RhCuTe4 (P2/m)

This crystal was built from PtCuTe4 (P2/m; itself a constructed crystal) by replacing Pt by Rh.

Method
Our DFT code relaxed the cell in r2SCAN, with our DFT code's soft PAW datasets, plane waves to 500 eV, Gaussian smearing of 0.1 eV. A copy was also relaxed with the hybrid HSE06 (our DFT code) and PBEsol (our DFT code).

Computing times, on virtual CPUs of a shared Intel Xeon server
Method | k-points | One run
r2SCAN (our DFT code) | 7×9×5 | 3.6 min on 1 CPU
PBEsol (our DFT code) | 7×9×5 | 2.1 min on 1 CPU
MS-B86bl (VASP) | 7×9×5 | not given
r2SCAN+D3(BJ) (our DFT code) | 7×9×5 | 1.9 min on 1 CPU
HSE06 (our DFT code) | 6×7×4 | 2.5 min on 4 CPUs
HSEsol (our DFT code) | 6×7×4 | 2.5 min on 4 CPUs
PBEsol+DMFT (w2dynamics) | 10×6×6 | not given
One run is the wall time to compute the 6-atom cell from scratch, at fixed geometry with those k-points, plus any analysis of its bands, orbitals and charges, which differs between methods. DMFT's k-points and times are for primitive cells, which can have fewer atoms, and one run covers its bands and all the iterations of its loop.

HSE06 tends to make a metal's bands too wide and its moments too large, so a GGA is often nearer to measurement. The density of states is a broadened average over interpolated bands, and can be 20% or more from the value at the Fermi level itself.

Structure
The crystal is monoclinic (P2/m). Its primitive cell in JSON:
{"lattice_angstrom": [[5.411, 0.0, -0.0382], [0.0, 3.9714, 0.0], [-0.0797, 0.0, 7.2015]], "species": ["Cu", "Te", "Te", "Te", "Te", "Rh"], "fractional": [[0.0, 0.0, 0.0], [0.7158, 0.0, 0.6214], [0.2842, 0.0, 0.3786], [0.7913, 0.5, 0.1635], [0.2087, 0.5, 0.8365], [0.0, 0.5, 0.5]]}

Properties
Property | Method and value
Formation energy (eV/atom) | r2SCAN gives −0.264, HSE06 gives −0.346, PBEsol gives −0.238
Volume per atom (Å³) | r2SCAN gives 25.79, HSE06 gives 25.49, PBEsol gives 23.70
Bulk modulus (GPa) | HSE06 gives 37, PBEsol gives 48
Density of states at E_F (states/eV per atom) | r2SCAN gives 0.30, HSE06 gives 0.22, PBEsol gives 0.44
Shear modulus (GPa) | HSE06 gives 28, PBEsol gives 27
Debye temperature from elasticity (K) | HSE06 gives 216, PBEsol gives 214

It has no band gap in r2SCAN. It has none in HSE06 or HSEsol either. Dynamical mean-field theory (PBEsol+DMFT in w2dynamics; U = 4.5 eV and J = 0.67 eV on Rh d; a static U of 2 eV on Te p) describes the paramagnet at 600 K. Such results depend on U and J, and some true Mott insulators stay metals. The paramagnet is a Fermi liquid. It has a mass enhancement of 1.0 and no large unscreened d moment.

Stability
At 0 K, r2SCAN finds no imaginary vibration at the zone centre, though the machine-learned potential SevenNet-l3i5 finds it unstable, with imaginary vibration in a supercell of 48 atoms (down to 38i cm⁻¹).